Relaxed structures: P63/mmc MoS2(0001) on C2/c SnNb2O6(100)

6 cells of MoS2(0001) on 2 of SnNb2O6(100), with [1-100] along [001]; the film is strained by +2.4% and +0.9% in the plane and −0.3% along its normal. The learned potential PET-MAD placed the film on the substrate, for up to three pairs of terminations. DFT then relaxed up to 6 Å on each side of the interface, with the rest of the substrate held and the rest of the film rigid, and the same atoms of each slab alone.

The interface (24 Mo, 24 Nb, 72 O, 48 S and 12 Sn atoms), relaxed in r2SCAN+rVV10:
180
Lattice="0 5.5504 0 -9.7528 0 0 0 0 64" pbc="T T F"
Sn -8.751 0.714 7.389
Sn -3.874 0.714 7.389
O -7.778 4.568 8.162
O -2.902 4.568 8.162
O -7.14 1.699 8.283
O -2.263 1.699 8.283
O -4.956 0.149 9.239
O -0.079 0.149 9.239
O -9.644 2.809 9.331
O -4.768 2.809 9.331
Nb -6.218 1.459 9.834
Nb -1.342 1.459 9.834
Nb -8.487 4.153 9.798
Nb -3.611 4.153 9.798
O -7.567 0.389 10.725
O -2.691 0.389 10.725
O -7.039 3.182 10.697
O -2.163 3.182 10.697
O -9.501 4.394 11.699
O -4.625 4.394 11.699
O -5.158 1.603 11.759
O -0.281 1.603 11.759
Nb -8.583 0.624 12.601
Nb -3.706 0.624 12.601
Nb -6.046 3.399 12.601
Nb -1.17 3.399 12.601
O -7.517 2.053 13.059
O -2.641 2.053 13.059
O -7.112 4.829 13.059
O -2.236 4.829 13.059
O -9.366 0.192 14.258
O -4.489 0.192 14.258
O -5.263 2.967 14.258
O -0.387 2.967 14.258
Sn -6.017 1.088 15.494
Sn -1.141 1.088 15.494
Sn -8.612 3.863 15.494
Sn -3.736 3.863 15.494
O -9.366 1.984 16.73
O -4.489 1.984 16.73
O -5.263 4.759 16.73
O -0.387 4.759 16.73
O -7.517 0.122 17.929
O -2.641 0.122 17.929
O -7.112 2.897 17.929
O -2.236 2.897 17.929
Nb -8.583 1.551 18.387
Nb -3.706 1.551 18.387
Nb -6.046 4.326 18.387
Nb -1.17 4.326 18.387
O -5.183 0.594 19.237
O -0.307 0.594 19.237
O -9.446 3.369 19.237
O -4.569 3.369 19.237
O -7.621 1.731 20.29
O -2.745 1.731 20.29
O -7.008 4.506 20.29
O -2.131 4.506 20.29
Nb -6.144 0.774 21.14
Nb -1.268 0.774 21.14
Nb -8.485 3.55 21.14
Nb -3.608 3.55 21.14
O -5.079 2.203 21.598
O -0.203 2.203 21.598
O -9.55 4.978 21.598
O -4.674 4.978 21.598
O -6.928 0.342 22.797
O -2.051 0.342 22.797
O -7.702 3.117 22.797
O -2.825 3.117 22.797
Sn -8.455 1.238 24.033
Sn -3.579 1.238 24.033
Sn -6.174 4.013 24.033
Sn -1.298 4.013 24.033
O -6.928 2.134 25.269
O -2.051 2.134 25.269
O -7.702 4.909 25.269
O -2.825 4.909 25.269
O -5.079 0.272 26.468
O -0.203 0.272 26.468
O -9.55 3.047 26.468
O -4.674 3.047 26.468
Nb -6.152 1.691 26.921
Nb -1.28 1.69 26.921
Nb -8.479 4.473 26.927
Nb -3.602 4.472 26.931
O -7.585 0.714 27.824
O -2.709 0.714 27.829
O -7.024 3.491 27.766
O -2.148 3.489 27.769
O -5.181 1.882 28.839
O -0.313 1.886 28.839
O -9.472 4.686 28.806
O -4.597 4.682 28.81
Nb -8.579 0.944 29.733
Nb -3.701 0.937 29.747
Nb -5.977 3.635 29.658
Nb -1.085 3.635 29.662
O -7.503 2.36 30.212
O -2.632 2.368 30.244
O -7.192 5 30.234
O -2.304 4.997 30.223
O -5.135 3.314 31.246
O -0.227 3.351 31.249
O -4.38 0.421 31.355
O -9.27 0.465 31.353
Sn -3.402 4.173 32.012
Sn -8.286 4.269 32.052
S -7.597 2.624 35.115
S -4.35 2.633 35.112
S -1.097 2.641 35.108
S -9.232 5.42 35.112
S -5.972 5.414 35.096
S -2.719 5.435 35.125
Mo -7.598 4.489 36.639
Mo -4.349 4.494 36.644
Mo -9.226 1.722 36.656
Mo -5.973 1.714 36.655
Mo -2.721 1.728 36.66
Mo -1.098 4.494 36.651
S -7.598 2.641 38.189
S -4.351 2.645 38.192
S -1.095 2.646 38.195
S -9.22 5.412 38.185
S -5.976 5.407 38.183
S -2.725 5.417 38.191
S -9.224 1.728 41.289
S -5.973 1.728 41.289
S -2.722 1.728 41.289
S -7.598 4.503 41.289
S -4.347 4.503 41.289
S -1.096 4.503 41.289
Mo -7.598 2.65 42.832
Mo -4.347 2.65 42.832
Mo -1.096 2.65 42.832
Mo -9.224 5.425 42.832
Mo -5.973 5.425 42.832
Mo -2.722 5.425 42.832
S -9.224 1.728 44.374
S -5.973 1.728 44.374
S -2.722 1.728 44.374
S -7.598 4.503 44.374
S -4.348 4.503 44.374
S -1.097 4.503 44.374
S -7.598 2.652 47.468
S -4.347 2.652 47.468
S -1.096 2.652 47.468
S -9.224 5.428 47.468
S -5.973 5.428 47.468
S -2.722 5.428 47.468
Mo -9.224 1.731 49.011
Mo -5.973 1.731 49.011
Mo -2.722 1.731 49.011
Mo -7.598 4.506 49.011
Mo -4.347 4.506 49.011
Mo -1.096 4.506 49.011
S -7.598 2.652 50.554
S -4.348 2.652 50.554
S -1.097 2.652 50.554
S -9.224 5.427 50.554
S -5.973 5.427 50.554
S -2.722 5.427 50.554
S -9.225 1.724 53.596
S -5.974 1.724 53.596
S -2.723 1.724 53.596
S -7.6 4.499 53.596
S -4.349 4.499 53.596
S -1.098 4.499 53.596
Mo -7.6 2.644 55.139
Mo -4.349 2.644 55.139
Mo -1.098 2.644 55.139
Mo -9.225 5.419 55.139
Mo -5.974 5.419 55.139
Mo -2.723 5.419 55.139
S -9.225 1.723 56.681
S -5.974 1.723 56.681
S -2.723 1.723 56.681
S -7.599 4.499 56.681
S -4.348 4.499 56.681
S -1.097 4.499 56.681

The strained slab of P63/mmc MoS2(0001) alone (24 Mo and 48 S atoms), relaxed in r2SCAN+rVV10:
72
Lattice="0 5.5504 0 -9.7528 0 0 0 0 34.56" pbc="T T F"
S -7.588 2.617 6.504
S -4.337 2.617 6.504
S -1.086 2.617 6.504
S -9.213 5.392 6.504
S -5.962 5.392 6.504
S -2.711 5.392 6.504
Mo -9.213 1.696 8.042
Mo -5.962 1.696 8.042
Mo -2.711 1.696 8.042
Mo -7.588 4.471 8.042
Mo -4.337 4.471 8.042
Mo -1.086 4.471 8.042
S -7.588 2.616 9.58
S -4.337 2.616 9.58
S -1.086 2.616 9.58
S -9.213 5.391 9.58
S -5.962 5.391 9.58
S -2.711 5.391 9.58
S -9.214 1.688 12.648
S -5.963 1.688 12.648
S -2.712 1.688 12.648
S -7.588 4.463 12.648
S -4.337 4.463 12.648
S -1.087 4.463 12.648
Mo -7.588 2.61 14.191
Mo -4.337 2.61 14.191
Mo -1.086 2.61 14.191
Mo -9.214 5.385 14.191
Mo -5.963 5.385 14.191
Mo -2.712 5.385 14.191
S -9.214 1.688 15.733
S -5.963 1.688 15.733
S -2.712 1.688 15.733
S -7.589 4.463 15.733
S -4.338 4.463 15.733
S -1.087 4.463 15.733
S -7.588 2.612 18.828
S -4.337 2.612 18.828
S -1.087 2.612 18.828
S -9.214 5.388 18.828
S -5.963 5.388 18.828
S -2.712 5.388 18.828
Mo -9.214 1.691 20.37
Mo -5.963 1.691 20.37
Mo -2.712 1.691 20.37
Mo -7.588 4.466 20.37
Mo -4.337 4.466 20.37
Mo -1.086 4.466 20.37
S -7.588 2.612 21.913
S -4.338 2.612 21.913
S -1.087 2.612 21.913
S -9.214 5.387 21.913
S -5.963 5.387 21.913
S -2.712 5.387 21.913
S -9.215 1.684 24.955
S -5.964 1.684 24.955
S -2.713 1.684 24.955
S -7.59 4.459 24.955
S -4.339 4.459 24.955
S -1.088 4.459 24.955
Mo -7.59 2.604 26.498
Mo -4.339 2.604 26.498
Mo -1.088 2.604 26.498
Mo -9.215 5.379 26.498
Mo -5.965 5.379 26.498
Mo -2.713 5.379 26.498
S -9.215 1.683 28.04
S -5.964 1.683 28.04
S -2.713 1.683 28.04
S -7.589 4.459 28.04
S -4.338 4.459 28.04
S -1.087 4.459 28.04
